Relaxed point defects in SiC (R-3m)

Each is one defect in a periodic cell, named by the atoms that it adds and removes. Nearby atoms may have rearranged, and its site needn't be the most stable one. Unless it was free, the lattice is the bulk crystal's, which may come from another functional.

One C vacancy (C53Si54, charge +1, atomic moments summing to 0.5 μB), loosely relaxed in r2SCAN:
107
Lattice="-4.6191 -8.0005 0 4.6191 -8.0005 0 1.5397 -4.4447 15.4152" pbc="T T T"
Si 0.001 -16.003 1.186
Si -1.54 -13.339 1.179
Si 1.541 -13.338 1.182
Si -3.081 -10.669 1.18
Si 0.001 -10.669 1.181
Si 3.079 -10.67 1.184
Si -1.54 -8.001 1.184
Si 1.539 -8.002 1.186
Si -0.003 -5.337 1.18
C 0 -14.228 1.825
C -1.541 -11.563 1.818
C 1.538 -11.563 1.825
C -3.079 -8.896 1.826
C -0.002 -8.896 1.826
C 3.078 -8.896 1.824
C -1.54 -6.228 1.83
C 1.537 -6.227 1.824
C 0 -3.563 1.825
Si 0.007 -14.23 3.71
Si -1.541 -11.562 3.699
Si 1.545 -11.566 3.712
Si -3.077 -8.886 3.712
Si -0.004 -8.887 3.713
Si 3.078 -8.895 3.71
Si -1.541 -6.227 3.718
Si 1.531 -6.23 3.71
Si -0.007 -3.566 3.711
C -1.54 -13.34 4.34
C -3.081 -10.668 4.344
C 0 -10.669 4.346
C -0.001 -16.003 4.353
C 1.538 -13.335 4.357
C 3.079 -10.668 4.356
C -1.54 -8.002 4.36
C 1.54 -8.003 4.354
C 0 -5.334 4.356
Si -0.015 -16.012 6.228
Si -1.539 -13.361 6.207
Si 1.549 -13.333 6.239
Si -3.1 -10.655 6.212
Si 0.02 -10.656 6.214
Si 3.079 -10.663 6.235
Si -1.538 -7.987 6.242
Si 1.553 -8.011 6.23
Si -0.007 -5.333 6.239
C 0.008 -14.205 6.924
C 1.523 -11.564 6.913
C -3.053 -8.897 6.928
C -0.025 -8.899 6.926
C 3.079 -8.896 6.904
C -1.539 -6.219 6.901
C 1.533 -6.206 6.921
C 0.015 -3.564 6.912
C 1.537 -16.883 8.518
C 0 -14.223 8.516
C 3.081 -14.219 8.521
C 4.618 -11.55 8.514
C 1.544 -11.55 8.515
C 0.006 -8.883 8.518
C 3.081 -8.886 8.523
C 1.542 -6.222 8.515
C -1.537 -11.548 8.582
Si 1.545 -15.107 9.181
Si 0.011 -12.447 9.17
Si 3.081 -12.446 9.178
Si -1.538 -9.766 9.174
Si 1.544 -9.777 9.182
Si 4.617 -9.777 9.181
Si -0.003 -7.106 9.181
Si 3.08 -7.113 9.18
Si 1.532 -4.446 9.169
C 1.541 -15.112 11.06
C 0.003 -12.447 11.063
C 3.081 -12.445 11.06
C -1.538 -9.776 11.065
C 1.541 -9.779 11.063
C 4.62 -9.779 11.061
C 0.001 -7.112 11.061
C 3.081 -7.112 11.06
C 1.539 -4.446 11.062
Si 1.54 -16.886 11.696
Si 0.001 -14.222 11.695
Si 3.081 -14.22 11.696
Si -1.538 -11.554 11.696
Si 1.542 -11.553 11.696
Si 4.62 -11.553 11.696
Si 0.003 -8.885 11.697
Si 3.082 -8.886 11.696
Si 1.542 -6.221 11.695
C 1.542 -16.887 13.588
C 0.001 -14.217 13.588
C 3.082 -14.218 13.587
C -1.538 -11.551 13.59
C 1.54 -11.551 13.588
C 4.621 -11.553 13.588
C 0.002 -8.887 13.588
C 3.08 -8.886 13.587
C 1.541 -6.217 13.588
Si 1.541 -15.112 14.219
Si 0.001 -12.444 14.225
Si 3.079 -12.444 14.222
Si -1.538 -9.778 14.227
Si 1.541 -9.777 14.225
Si 4.62 -9.778 14.221
Si 0.001 -7.112 14.221
Si 3.08 -7.111 14.221
Si 1.542 -4.444 14.225

One C vacancy (C53Si54, charge -1, atomic moments summing to 0.5 μB), loosely relaxed in r2SCAN:
107
Lattice="-4.6191 -8.0005 0 4.6191 -8.0005 0 1.5397 -4.4447 15.4152" pbc="T T T"
Si -0.001 -15.992 1.186
Si -1.539 -13.329 1.182
Si 1.54 -13.333 1.186
Si -3.084 -10.66 1.178
Si 0.006 -10.659 1.178
Si 3.079 -10.662 1.181
Si -1.54 -7.994 1.186
Si 1.542 -7.992 1.188
Si 0 -5.331 1.188
C -0.001 -14.22 1.828
C 1.544 -11.557 1.817
C -1.539 -11.549 1.794
C -3.082 -8.884 1.82
C 0.001 -8.883 1.818
C 3.079 -8.889 1.828
C -1.54 -6.222 1.83
C 1.54 -6.219 1.827
C -0.004 -3.556 1.817
Si -0.01 -14.206 3.733
Si 1.545 -11.553 3.714
Si -1.538 -11.541 3.687
Si -3.086 -8.882 3.72
Si 0.007 -8.88 3.718
Si 3.079 -8.883 3.726
Si -1.541 -6.222 3.73
Si 1.548 -6.206 3.732
Si -0.004 -3.553 3.715
C -1.541 -13.304 4.332
C -3.093 -10.653 4.305
C 0.018 -10.651 4.301
C -0.004 -15.985 4.354
C 1.54 -13.326 4.361
C 3.08 -10.659 4.353
C -1.54 -8 4.358
C 1.543 -7.985 4.355
C -0.002 -5.327 4.36
Si -0.011 -15.993 6.243
Si -1.56 -13.048 6.247
Si -3.039 -10.807 6.202
Si -0.025 -10.777 6.2
Si 3.08 -10.661 6.248
Si 1.551 -7.99 6.246
Si 1.546 -13.334 6.258
Si -1.538 -8.032 6.252
Si -0.01 -5.337 6.258
C -0.013 -14.17 6.922
C 1.564 -11.567 6.904
C -3.052 -8.952 6.909
C -0.017 -8.941 6.906
C 3.079 -8.885 6.899
C -1.544 -6.254 6.896
C 1.544 -6.181 6.919
C -0.025 -3.57 6.903
C 1.547 -16.905 8.516
C 0.002 -14.222 8.523
C 3.08 -14.229 8.522
C 1.539 -11.562 8.522
C 4.621 -11.564 8.522
C -0.004 -8.903 8.516
C 3.081 -8.893 8.525
C 1.538 -6.223 8.525
C -1.539 -11.58 8.614
Si 1.54 -15.122 9.167
Si -0.025 -12.435 9.175
Si 3.08 -12.45 9.17
Si -1.538 -9.833 9.164
Si 1.537 -9.789 9.166
Si 4.624 -9.79 9.165
Si 0 -7.122 9.167
Si 3.08 -7.112 9.166
Si 1.566 -4.436 9.175
C 1.541 -15.122 11.062
C 0.017 -12.459 11.081
C 3.08 -12.453 11.063
C -1.538 -9.776 11.074
C 1.54 -9.786 11.062
C 4.621 -9.786 11.061
C 0 -7.122 11.061
C 3.08 -7.116 11.062
C 1.525 -4.459 11.082
Si 1.546 -16.895 11.692
Si 0.005 -14.224 11.693
Si 3.081 -14.227 11.688
Si -1.539 -11.562 11.678
Si 1.541 -11.563 11.695
Si 4.62 -11.563 11.693
Si -0.003 -8.894 11.693
Si 3.081 -8.891 11.687
Si 1.537 -6.224 11.692
C 1.54 -16.886 13.591
C 0.002 -14.224 13.591
C 3.082 -14.219 13.584
C -1.539 -11.554 13.586
C 1.545 -11.552 13.592
C 4.618 -11.551 13.589
C 0.003 -8.886 13.591
C 3.081 -8.887 13.585
C 1.54 -6.222 13.588
Si 1.544 -15.111 14.226
Si 0 -12.444 14.221
Si 3.082 -12.445 14.227
Si -1.538 -9.782 14.224
Si 1.542 -9.779 14.227
Si 4.619 -9.779 14.227
Si 0.001 -7.111 14.226
Si 3.078 -7.112 14.224
Si 1.539 -4.444 14.222

One C vacancy (C53Si54, charge -3, atomic moments summing to 0.4 μB), loosely relaxed in r2SCAN:
107
Lattice="-4.6191 -8.0005 0 4.6191 -8.0005 0 1.5397 -4.4447 15.4152" pbc="T T T"
Si -0.003 -16.003 1.201
Si 1.522 -13.335 1.217
Si -1.56 -13.026 1.188
Si -2.96 -10.857 1.217
Si -0.112 -10.829 1.211
Si 3.076 -10.678 1.205
Si -1.542 -8.049 1.215
Si 1.534 -8.002 1.203
Si 0.01 -5.336 1.218
C -0.018 -14.215 1.826
C 1.566 -11.571 1.834
C -3.086 -8.929 1.829
C 0.004 -8.925 1.827
C 3.076 -8.898 1.827
C -1.545 -6.251 1.821
C 1.546 -6.222 1.825
C -0.032 -3.571 1.836
Si -1.546 -11.537 3.537
Si -0.018 -14.211 3.693
Si 1.528 -11.55 3.703
Si -3.088 -8.906 3.703
Si 0.001 -8.906 3.702
Si 3.075 -8.89 3.712
Si -1.544 -6.228 3.711
Si 1.548 -6.212 3.692
Si 0.002 -3.549 3.704
C -0.004 -15.991 4.353
C -1.544 -13.325 4.353
C 1.535 -13.329 4.358
C -3.097 -10.655 4.372
C 0.005 -10.658 4.367
C 3.074 -10.663 4.358
C -1.543 -8.001 4.358
C 1.536 -7.991 4.353
C -0.004 -5.329 4.358
Si -0.001 -15.994 6.228
Si -1.542 -13.321 6.214
Si 1.536 -13.33 6.231
Si -3.082 -10.664 6.221
Si -0.004 -10.664 6.22
Si 3.076 -10.664 6.23
Si -1.542 -7.999 6.232
Si 1.536 -7.995 6.227
Si -0.002 -5.329 6.23
C -0.003 -14.218 6.895
C -1.541 -11.552 6.898
C 1.535 -11.555 6.9
C -3.081 -8.887 6.9
C -0.003 -8.889 6.898
C 3.076 -8.888 6.894
C -1.543 -6.222 6.895
C 1.538 -6.219 6.893
C -0.003 -3.555 6.9
C 1.54 -16.883 8.523
C 0.001 -14.218 8.519
C 3.079 -14.218 8.519
C 1.539 -11.553 8.523
C 4.618 -11.552 8.521
C -1.538 -11.55 8.52
C 0 -8.883 8.52
C 3.079 -8.884 8.519
C 1.54 -6.216 8.518
Si 1.537 -15.109 9.177
Si -0.001 -12.445 9.177
Si 3.077 -12.441 9.171
Si -1.54 -9.776 9.176
Si 1.539 -9.776 9.175
Si 4.619 -9.775 9.176
Si 0.001 -7.11 9.17
Si 3.081 -7.108 9.174
Si 1.541 -4.44 9.169
C 3.076 -12.441 11.048
C 0.001 -7.113 11.047
C 1.543 -4.441 11.047
C 1.54 -15.111 11.057
C 0 -12.448 11.065
C -1.538 -9.779 11.061
C 1.538 -9.78 11.059
C 4.619 -9.777 11.057
C 3.08 -7.112 11.056
Si 1.539 -16.884 11.714
Si 0.001 -14.227 11.724
Si 3.085 -14.214 11.697
Si -1.54 -11.553 11.708
Si 1.54 -11.554 11.708
Si 4.62 -11.558 11.701
Si 0.001 -8.883 11.706
Si 3.08 -8.885 11.712
Si 1.537 -6.215 11.698
C 1.54 -16.886 13.584
C 0 -14.231 13.603
C 3.089 -14.21 13.554
C -1.54 -11.555 13.593
C 1.54 -11.556 13.593
C 4.62 -11.558 13.565
C 0 -8.883 13.59
C 3.079 -8.886 13.581
C 1.533 -6.21 13.558
Si 3.092 -12.451 14.234
Si -1.549 -9.772 14.249
Si 1.548 -9.772 14.248
Si -0.001 -7.098 14.236
Si 1.527 -4.451 14.233
Si 1.568 -15.11 14.289
Si -0.001 -12.462 14.251
Si 4.618 -9.783 14.282
Si 3.055 -7.114 14.29

One interstitial Si atom (C54Si55, charge +2), loosely relaxed in r2SCAN:
109
Lattice="-4.6191 -8.0005 0 4.6191 -8.0005 0 1.5397 -4.4447 15.4152" pbc="T T T"
Si -1.551 -13.329 1.209
Si -3.08 -10.68 1.209
Si -0.006 -10.673 1.205
Si 3.082 -10.673 1.204
Si 1.54 -7.998 1.204
Si 0.01 -5.329 1.208
Si -0.034 -16.017 1.317
Si 1.54 -13.307 1.322
Si -1.509 -8.016 1.328
C -1.541 -11.56 1.838
C 1.537 -11.538 1.847
C 0.016 -8.91 1.85
C 1.538 -6.232 1.834
C -0.003 -3.559 1.836
C -0.036 -14.207 1.888
C -3.081 -8.93 1.886
C 3.061 -8.909 1.852
C -1.505 -6.206 1.891
Si -1.544 -11.561 3.744
Si 1.538 -6.225 3.742
Si 0.001 -3.56 3.743
Si -0.014 -14.218 3.779
Si 1.537 -11.548 3.756
Si -3.082 -8.905 3.779
Si 0.007 -8.901 3.758
Si 3.069 -8.9 3.757
Si -1.529 -6.218 3.781
C -0.005 -16.002 4.366
C -1.55 -13.33 4.375
C 1.538 -13.329 4.366
C -3.081 -10.676 4.375
C -0.005 -10.67 4.368
C 3.08 -10.669 4.366
C -1.537 -8.003 4.366
C 1.538 -8 4.364
C 0.008 -5.329 4.374
Si -0.002 -16.005 6.258
Si -1.545 -13.335 6.26
Si 1.539 -13.335 6.258
Si -3.08 -10.675 6.26
Si -0.002 -10.672 6.258
Si 3.081 -10.672 6.256
Si -1.538 -8.005 6.258
Si 1.539 -8.002 6.255
Si 0.004 -5.334 6.259
C -0.002 -14.228 6.897
C -1.54 -11.562 6.906
C 1.539 -11.561 6.899
C -3.08 -8.896 6.897
C 0 -8.896 6.898
C 3.078 -8.896 6.894
C -1.54 -6.228 6.894
C 1.539 -6.229 6.903
C -0.001 -3.562 6.903
C 1.54 -16.884 8.52
C 0.002 -14.219 8.521
C 3.081 -14.218 8.516
C -1.538 -11.551 8.529
C 4.62 -11.55 8.525
C 1.543 -11.55 8.521
C 0.003 -8.884 8.52
C 3.081 -8.884 8.515
C 1.541 -6.219 8.525
Si 1.543 -15.109 9.156
Si 0.005 -12.444 9.154
Si 3.081 -12.446 9.156
Si -1.538 -9.773 9.155
Si 1.545 -9.773 9.156
Si 4.618 -9.773 9.157
Si -0.001 -7.108 9.157
Si 3.081 -7.112 9.159
Si 1.538 -4.444 9.157
C 1.546 -15.111 11.048
C 3.082 -12.45 11.047
C 1.547 -9.775 11.047
C 4.618 -9.776 11.049
C -0.002 -7.11 11.048
C 0.008 -12.448 11.056
C -1.537 -9.773 11.057
C 3.082 -7.115 11.052
C 1.537 -4.448 11.058
Si -1.537 -11.553 11.605
Si 1.557 -11.545 11.649
Si 1.53 -16.879 11.654
Si 0.005 -14.233 11.655
Si 3.082 -14.22 11.676
Si 4.609 -11.546 11.651
Si 0.016 -8.878 11.652
Si 3.083 -8.885 11.679
Si 1.54 -6.233 11.654
C -1.536 -11.547 13.519
C 1.578 -11.531 13.549
C 1.513 -16.866 13.557
C 0.007 -14.248 13.558
C 3.082 -14.219 13.583
C 4.589 -11.533 13.552
C 0.035 -8.865 13.554
C 3.083 -8.88 13.586
C 1.538 -6.247 13.557
Si 0.159 -12.522 14.114
Si -1.534 -9.608 14.12
Si 1.384 -4.526 14.126
Si 1.545 -15.11 14.23
Si 3.082 -12.451 14.229
Si 1.553 -9.769 14.23
Si 4.612 -9.77 14.231
Si -0.002 -7.109 14.23
Si 3.081 -7.115 14.233
Si -1.531 -11.56 15.342

One interstitial Si atom (C54Si55, charge +4), loosely relaxed in r2SCAN:
109
Lattice="-4.6191 -8.0005 0 4.6191 -8.0005 0 1.5397 -4.4447 15.4152" pbc="T T T"
Si 0 -16.003 1.162
Si -1.546 -13.336 1.176
Si 1.544 -13.338 1.168
Si -3.083 -10.675 1.177
Si -0.003 -10.673 1.168
Si 3.086 -10.675 1.168
Si -1.539 -7.998 1.169
Si 1.54 -7.994 1.169
Si 0.003 -5.334 1.171
C 0 -14.228 1.807
C -1.542 -11.563 1.818
C 1.54 -11.561 1.8
C -3.08 -8.896 1.807
C 0.002 -8.896 1.796
C 3.077 -8.898 1.795
C -1.537 -6.226 1.815
C 1.537 -6.226 1.823
C 0 -3.565 1.823
Si -0.014 -14.218 3.665
Si -1.535 -11.557 3.687
Si 1.54 -11.536 3.659
Si -3.08 -8.909 3.664
Si 0.025 -8.907 3.654
Si 3.055 -8.907 3.654
Si -1.525 -6.217 3.669
Si 1.54 -6.232 3.689
Si -0.005 -3.556 3.689
C -0.011 -16.006 4.292
C 1.539 -13.327 4.301
C -3.079 -10.664 4.347
C 0.003 -10.666 4.34
C 3.077 -10.666 4.34
C -1.528 -8.006 4.293
C 1.54 -8.003 4.341
C -1.536 -13.336 4.35
C -0.002 -5.335 4.351
Si -0.161 -16.1 6.085
Si 1.541 -13.169 6.099
Si -1.374 -8.098 6.085
Si -1.576 -13.319 6.202
Si -3.077 -10.722 6.198
Si 0.006 -10.674 6.211
Si 3.076 -10.674 6.211
Si 1.541 -8.01 6.21
Si 0.042 -5.318 6.201
C 0.04 -14.253 6.875
C -1.528 -11.563 6.901
C 1.54 -11.534 6.903
C -3.077 -8.871 6.853
C 0.033 -8.916 6.904
C 3.048 -8.916 6.904
C -1.571 -6.249 6.87
C 1.541 -6.243 6.902
C -0.009 -3.561 6.9
Si 1.546 -15.139 7.406
C 1.539 -11.552 8.512
C -1.547 -11.544 8.514
C 4.626 -11.546 8.514
C 0.002 -8.883 8.511
C 3.075 -8.883 8.511
C 1.539 -6.208 8.515
C 1.538 -16.848 8.563
C 0.011 -14.224 8.573
C 3.064 -14.225 8.569
Si 0.001 -12.402 9.206
Si 3.075 -12.403 9.205
Si -1.507 -9.781 9.203
Si 1.538 -9.777 9.192
Si 4.583 -9.782 9.202
Si 0.029 -7.132 9.206
Si 3.047 -7.132 9.206
Si 1.539 -4.436 9.195
Si 1.532 -15.083 9.513
C 0.002 -12.451 11.07
C 3.078 -12.45 11.068
C -1.542 -9.774 11.067
C 1.54 -9.781 11.06
C 4.622 -9.774 11.066
C -0.004 -7.113 11.07
C 3.083 -7.113 11.07
C 1.54 -4.446 11.064
C 1.541 -15.111 11.251
Si -1.543 -11.554 11.711
Si 1.54 -11.55 11.719
Si 4.623 -11.554 11.711
Si 0.005 -8.889 11.718
Si 3.076 -8.889 11.718
Si 1.54 -6.216 11.714
Si 1.539 -16.934 11.768
Si -0.044 -14.197 11.773
Si 3.124 -14.196 11.773
C 1.541 -16.898 13.624
C -0.011 -14.212 13.627
C 3.09 -14.214 13.629
C -1.539 -11.55 13.587
C 1.538 -11.551 13.592
C 4.621 -11.55 13.587
C 0 -8.887 13.592
C 3.08 -8.885 13.592
C 1.541 -6.217 13.59
Si 1.538 -15.113 14.237
Si -0.003 -12.432 14.238
Si 3.082 -12.431 14.231
Si -1.531 -9.785 14.239
Si 1.54 -9.777 14.227
Si 4.61 -9.783 14.237
Si 0.013 -7.117 14.234
Si 3.069 -7.116 14.238
Si 1.541 -4.442 14.224

One interstitial Si atom (C54Si55, charge -2), loosely relaxed in r2SCAN:
109
Lattice="-4.6191 -8.0005 0 4.6191 -8.0005 0 1.5397 -4.4447 15.4152" pbc="T T T"
Si -1.817 -11.975 0.417
Si 3.048 -6.025 0.972
Si -0.026 -15.955 1.193
Si 1.514 -13.293 1.212
Si 3.065 -10.645 1.214
Si 1.543 -7.984 1.2
Si -1.543 -7.933 1.237
Si 0.094 -5.25 1.192
Si 0.018 -10.546 1.252
Si -3.215 -10.428 1.257
C -1.52 -6.144 1.835
C 0.036 -14.209 1.896
C 1.51 -11.521 1.864
C 3.075 -8.89 1.873
C 0.017 -8.805 1.87
C -3.113 -8.727 1.931
C 1.464 -6.281 1.934
C -0.019 -3.489 1.896
C -1.568 -11.148 1.999
Si -0.016 -14.182 3.741
Si 1.524 -11.529 3.748
Si 0.001 -8.85 3.744
Si -1.539 -6.184 3.722
Si -1.564 -11.484 3.758
Si 3.074 -8.869 3.752
Si -3.091 -8.82 3.772
Si 1.531 -6.202 3.757
Si -0.009 -3.517 3.759
C -0.023 -15.956 4.405
C -1.553 -13.284 4.372
C 1.534 -13.305 4.381
C -3.105 -10.609 4.412
C 0 -10.626 4.4
C 3.064 -10.641 4.396
C -1.534 -7.956 4.393
C 1.544 -7.976 4.404
C -0.006 -5.297 4.387
Si -1.545 -13.312 6.249
Si -0.011 -15.98 6.268
Si 1.537 -13.319 6.255
Si 3.073 -10.653 6.265
Si -3.091 -10.642 6.268
Si 0.001 -10.646 6.261
Si -1.536 -7.977 6.26
Si 1.541 -7.989 6.265
Si -0.003 -5.317 6.256
C -0.006 -14.207 6.913
C -1.543 -11.54 6.907
C 1.535 -11.547 6.913
C -3.081 -8.871 6.916
C -0.001 -8.877 6.916
C 3.077 -8.882 6.925
C -1.541 -6.209 6.911
C 1.538 -6.213 6.908
C -0.003 -3.547 6.919
C 1.547 -16.892 8.533
C 0.003 -14.225 8.532
C 3.082 -14.228 8.528
C -1.534 -11.56 8.524
C 1.541 -11.563 8.53
C 4.623 -11.566 8.535
C 0.005 -8.894 8.53
C 3.084 -8.898 8.541
C 1.545 -6.23 8.527
Si 1.542 -15.119 9.183
Si 0.003 -12.454 9.188
Si 3.075 -12.46 9.178
Si -1.528 -9.791 9.179
Si 1.539 -9.793 9.184
Si 4.629 -9.792 9.18
Si 0.002 -7.124 9.181
Si 3.085 -7.122 9.186
Si 1.553 -4.46 9.174
C 3.072 -12.48 11.043
C -1.518 -9.811 11.048
C 4.638 -9.818 11.047
C 1.563 -4.483 11.039
C 1.543 -15.135 11.053
C 0.006 -12.469 11.065
C 1.542 -9.81 11.051
C 0.002 -7.139 11.052
C 3.09 -7.141 11.059
Si 1.569 -16.913 11.67
Si 3.081 -14.251 11.708
Si 0.007 -14.244 11.715
Si -1.531 -11.581 11.704
Si 1.546 -11.58 11.707
Si 4.63 -11.618 11.65
Si 0.013 -8.911 11.701
Si 3.09 -8.924 11.675
Si 1.544 -6.255 11.7
C 1.589 -16.934 13.52
C 4.638 -11.661 13.488
C 3.097 -8.945 13.524
C 3.062 -14.271 13.573
C 0.006 -14.222 13.579
C -1.533 -11.582 13.596
C 1.551 -11.577 13.596
C 0.022 -8.913 13.592
C 1.554 -6.275 13.56
Si 4.68 -9.89 14.079
Si 0.006 -12.473 14.249
Si 3.093 -12.498 14.218
Si -1.529 -9.798 14.227
Si 1.58 -9.793 14.234
Si 0.001 -7.127 14.22
Si 1.548 -4.513 14.229
Si 1.481 -15.18 14.294
Si 3.119 -7.136 14.299

One interstitial Si atom (C54Si55, charge -4), loosely relaxed in r2SCAN:
109
Lattice="-4.6191 -8.0005 0 4.6191 -8.0005 0 1.5397 -4.4447 15.4152" pbc="T T T"
Si 0.034 -0.666 0.776
Si -1.371 -8.705 0.927
Si -1.496 -13.314 1.204
Si 1.533 -13.014 1.184
Si -3.071 -10.676 1.15
Si -0.029 -10.63 1.185
Si 3.172 -10.607 1.212
Si 1.634 -7.989 1.231
Si -0.026 -5.358 1.206
Si -3.146 -7.253 1.81
C 1.564 -6.218 1.838
C 0.092 -13.924 1.935
C -1.528 -11.586 1.864
C 1.589 -11.368 1.893
C 0.165 -8.852 1.931
C 3.157 -8.846 1.896
C -1.655 -6.046 1.883
C 0.025 -3.601 1.869
C -2.795 -9.079 2.095
Si 0.095 -14.172 3.741
Si -1.521 -11.541 3.728
Si 1.571 -11.491 3.749
Si 3.16 -8.839 3.749
Si -1.586 -6.184 3.726
Si 1.574 -6.198 3.732
Si 0.035 -3.543 3.739
Si 0.05 -8.831 3.757
Si -2.985 -8.843 3.851
C 0.049 -15.961 4.414
C -1.511 -13.308 4.397
C 1.573 -13.243 4.444
C -3.054 -10.668 4.428
C 0.015 -10.62 4.39
C 3.12 -10.623 4.394
C 1.604 -7.967 4.397
C -1.454 -7.933 4.436
C 0.022 -5.311 4.38
Si -1.534 -13.317 6.247
Si 0.01 -5.319 6.239
Si 0.013 -15.979 6.259
Si 1.551 -13.299 6.274
Si -3.072 -10.669 6.266
Si 0.002 -10.646 6.255
Si 3.092 -10.648 6.255
Si -1.508 -7.967 6.27
Si 1.563 -7.979 6.252
C 0.008 -14.206 6.92
C -1.534 -11.547 6.927
C 1.54 -11.532 6.93
C -3.063 -8.878 6.912
C 0.015 -8.875 6.922
C 3.09 -8.878 6.918
C -1.534 -6.202 6.928
C 1.544 -6.21 6.915
C 0 -3.547 6.922
C 1.534 -16.883 8.526
C -0.006 -14.217 8.534
C 3.073 -14.213 8.538
C -1.547 -11.55 8.541
C 4.605 -11.552 8.536
C 1.526 -11.545 8.543
C -0.006 -8.884 8.536
C 3.067 -8.886 8.527
C 1.531 -6.217 8.531
Si 1.53 -15.112 9.181
Si -0.017 -12.444 9.191
Si 3.058 -12.442 9.186
Si -1.549 -9.776 9.185
Si 1.526 -9.779 9.189
Si 4.606 -9.772 9.168
Si -0.018 -7.113 9.18
Si 3.068 -7.117 9.166
Si 1.525 -4.443 9.18
C 1.514 -15.129 11.05
C 4.588 -9.784 11.022
C -0.043 -7.131 11.045
C 3.047 -7.142 11.02
C 1.495 -4.457 11.047
C -0.046 -12.463 11.061
C 3.027 -12.46 11.05
C -1.566 -9.79 11.052
C 1.501 -9.797 11.057
Si 1.504 -16.908 11.689
Si -0.043 -14.255 11.676
Si 3.044 -14.232 11.708
Si -1.587 -11.557 11.705
Si 1.493 -11.568 11.711
Si 4.558 -11.547 11.666
Si -0.031 -8.9 11.706
Si 3.049 -8.915 11.69
Si 1.509 -6.254 11.653
C 1.493 -16.9 13.545
C -0.047 -14.262 13.516
C 4.522 -11.531 13.501
C 3.04 -8.914 13.544
C 1.503 -6.264 13.479
C 3.037 -14.226 13.585
C 1.47 -11.575 13.584
C -1.618 -11.549 13.578
C -0.037 -8.89 13.58
Si 1.412 -4.476 14.102
Si -0.09 -12.498 14.2
Si 3.042 -12.451 14.247
Si -1.596 -9.757 14.237
Si 1.506 -9.792 14.228
Si 4.575 -9.785 14.211
Si -0.018 -7.095 14.242
Si 3.04 -7.123 14.233
Si 1.493 -15.13 14.26

One interstitial Si atom (C54Si55, charge +1, atomic moments summing to 0.3 μB), loosely relaxed in r2SCAN:
109
Lattice="-4.6191 -8.0005 0 4.6191 -8.0005 0 1.5397 -4.4447 15.4152" pbc="T T T"
Si -0.007 -16.009 1.222
Si -1.554 -13.341 1.213
Si -3.086 -10.68 1.209
Si -0.01 -10.674 1.206
Si 3.085 -10.664 1.206
Si 1.55 -8.013 1.212
Si -0.011 -5.345 1.206
Si -1.51 -8.062 1.3
Si 1.502 -13.313 1.384
C -1.545 -11.568 1.839
C 1.535 -11.54 1.85
C 1.526 -6.24 1.837
C -0.009 -3.573 1.837
C -0.054 -14.225 1.911
C -3.088 -8.937 1.884
C 0.026 -8.922 1.87
C 3.077 -8.907 1.865
C -1.523 -6.232 1.903
Si -1.55 -11.567 3.743
Si 3.07 -8.903 3.747
Si 1.532 -6.232 3.741
Si -0.004 -3.567 3.74
Si -0.031 -14.236 3.783
Si 1.532 -11.552 3.759
Si -3.092 -8.912 3.764
Si 0.007 -8.908 3.76
Si -1.536 -6.235 3.785
C -0.009 -16.013 4.379
C -1.559 -13.334 4.383
C 1.528 -13.337 4.368
C -3.086 -10.682 4.377
C -0.01 -10.678 4.376
C 3.076 -10.676 4.369
C -1.543 -8.017 4.372
C 1.537 -8.005 4.372
C 0.001 -5.336 4.377
Si -0.005 -16.011 6.26
Si -1.55 -13.34 6.262
Si 1.534 -13.341 6.256
Si -3.084 -10.679 6.259
Si -0.006 -10.677 6.26
Si 3.078 -10.676 6.254
Si -1.544 -8.011 6.257
Si 1.537 -8.006 6.255
Si 0 -5.339 6.257
C -0.006 -14.233 6.9
C -1.544 -11.566 6.907
C 1.536 -11.566 6.899
C -3.084 -8.901 6.901
C -0.003 -8.899 6.9
C 3.075 -8.9 6.898
C -1.543 -6.232 6.893
C 1.534 -6.234 6.904
C -0.005 -3.566 6.902
C 1.54 -16.882 8.522
C 0 -14.217 8.521
C 3.08 -14.215 8.513
C -1.54 -11.549 8.528
C 1.541 -11.549 8.52
C 4.619 -11.548 8.521
C 0.002 -8.881 8.521
C 3.08 -8.883 8.517
C 1.54 -6.216 8.522
Si 1.543 -15.104 9.156
Si 0.004 -12.442 9.158
Si 3.082 -12.442 9.159
Si -1.539 -9.77 9.158
Si 1.544 -9.772 9.159
Si 4.616 -9.772 9.162
Si -0.001 -7.103 9.158
Si 3.079 -7.111 9.163
Si 1.536 -4.442 9.159
C 1.549 -15.103 11.04
C 0.008 -12.447 11.049
C 3.085 -12.444 11.044
C 1.549 -9.774 11.044
C 4.618 -9.773 11.048
C 0.001 -7.101 11.041
C 1.536 -4.445 11.044
C -1.536 -9.767 11.052
C 3.081 -7.113 11.05
Si -1.539 -11.553 11.615
Si 0.02 -8.869 11.646
Si 1.529 -16.87 11.651
Si 0.005 -14.231 11.658
Si 3.085 -14.213 11.676
Si 1.555 -11.545 11.654
Si 4.617 -11.544 11.664
Si 3.082 -8.883 11.689
Si 1.543 -6.221 11.666
C 1.517 -16.851 13.545
C 0.01 -14.244 13.549
C -1.573 -11.574 13.484
C 1.584 -11.536 13.54
C 0.043 -8.841 13.532
C 3.086 -14.212 13.58
C 4.606 -11.532 13.558
C 3.079 -8.882 13.59
C 1.546 -6.227 13.561
Si -1.521 -9.603 14.073
Si 1.543 -15.099 14.222
Si 0.167 -12.515 14.15
Si 3.092 -12.443 14.23
Si 1.53 -9.781 14.232
Si 4.62 -9.771 14.228
Si 0.01 -7.093 14.225
Si 3.082 -7.109 14.226
Si 1.43 -4.494 14.187
Si -1.366 -11.387 15.305
